Relaxed structures: SrGeF6

In SrGeF6, every Ge atom was replaced by Si or Pb. Each began in the structure of SrGeF6, and the atoms and the lattice relaxed within its symmetry.

SrGeF6 (R-3), relaxed in r2SCAN (GPAW):
{"group": "R-3", "cell": {"a": 5.234, "c": 14.895}, "sites": [["F", "18f", 0.0234, 0.2914, 0.4293], ["Ge", "3b", 0, 0, 0.5], ["Sr", "3a", 0, 0, 0]]}

SrGeF6 (R-3), relaxed in HSE06 (VASP):
{"group": "R-3", "cell": {"a": 5.779, "c": 14.617}, "sites": [["F", "18f", 0.053, 0.4501, 0.2378], ["Ge", "3b", 0, 0, 0.5], ["Sr", "3a", 0, 0, 0]]}

SrGeF6 (R-3), relaxed in LDA (SIESTA) (doubtful: it relaxed to a cell whose proportions differ from the given one's by over 8%):
{"group": "R-3", "cell": {"a": 4.98, "c": 14.264}, "sites": [["F", "18f", 0.0098, 0.5996, 0.0926], ["Ge", "3b", 0, 0, 0.5], ["Sr", "3a", 0, 0, 0]]}

SrSiF6 (R-3), relaxed in PBEsol (Quantum ESPRESSO):
{"group": "R-3", "cell": {"a": 5.428, "c": 14.179}, "sites": [["F", "18f", 0.023, 0.2661, 0.5692], ["Si", "3b", 0, 0, 0.5], ["Sr", "3a", 0, 0, 0]]}

SrSiF6 (R-3), relaxed in r2SCAN (GPAW):
{"group": "R-3", "cell": {"a": 5.129, "c": 14.462}, "sites": [["F", "18f", 0.0299, 0.284, 0.4316], ["Si", "3b", 0, 0, 0.5], ["Sr", "3a", 0, 0, 0]]}

SrSiF6 (R-3), relaxed in HSE06 (VASP):
{"group": "R-3", "cell": {"a": 5.597, "c": 14.246}, "sites": [["F", "18f", 0.0498, 0.2683, 0.5687], ["Si", "3b", 0, 0, 0.5], ["Sr", "3a", 0, 0, 0]]}

SrSiF6 (R-3), relaxed in LDA (SIESTA):
{"group": "R-3", "cell": {"a": 4.866, "c": 13.673}, "sites": [["F", "18f", 0.0181, 0.431, 0.0949], ["Si", "3b", 0, 0, 0.5], ["Sr", "3a", 0, 0, 0]]}

SrPbF6 (R-3), relaxed in HSE06 (VASP):
{"group": "R-3", "cell": {"a": 6.303, "c": 15.522}, "sites": [["F", "18f", 0.0264, 0.5414, 0.2434], ["Pb", "3b", 0, 0, 0.5], ["Sr", "3a", 0, 0, 0]]}

SrSiF6 (R-3), held on the lattice of SrGeF6, relaxed in PBEsol (Quantum ESPRESSO):
{"group": "R-3", "cell": {"a": 5.54, "c": 14.596}, "sites": [["F", "18f", 0.0582, 0.6049, 0.2341], ["Si", "3b", 0, 0, 0.5], ["Sr", "3a", 0, 0, 0]]}

SrSiF6 (R-3), held on the lattice of SrGeF6, relaxed in r2SCAN (GPAW) (doubtful: it relaxed to a cell whose proportions differ from the given one's by over 8%):
{"group": "R-3", "cell": {"a": 5.233, "c": 14.907}, "sites": [["F", "18f", 0.0002, 0.7351, 0.5666], ["Si", "3b", 0, 0, 0.5], ["Sr", "3a", 0, 0, 0]]}

SrSiF6 (R-3), held on the lattice of SrGeF6, relaxed in LDA (SIESTA) (doubtful: it relaxed to a cell whose proportions differ from the given one's by over 8%):
{"group": "R-3", "cell": {"a": 4.98, "c": 14.271}, "sites": [["F", "18f", 0.0331, 0.4169, 0.0973], ["Si", "3b", 0, 0, 0.5], ["Sr", "3a", 0, 0, 0]]}
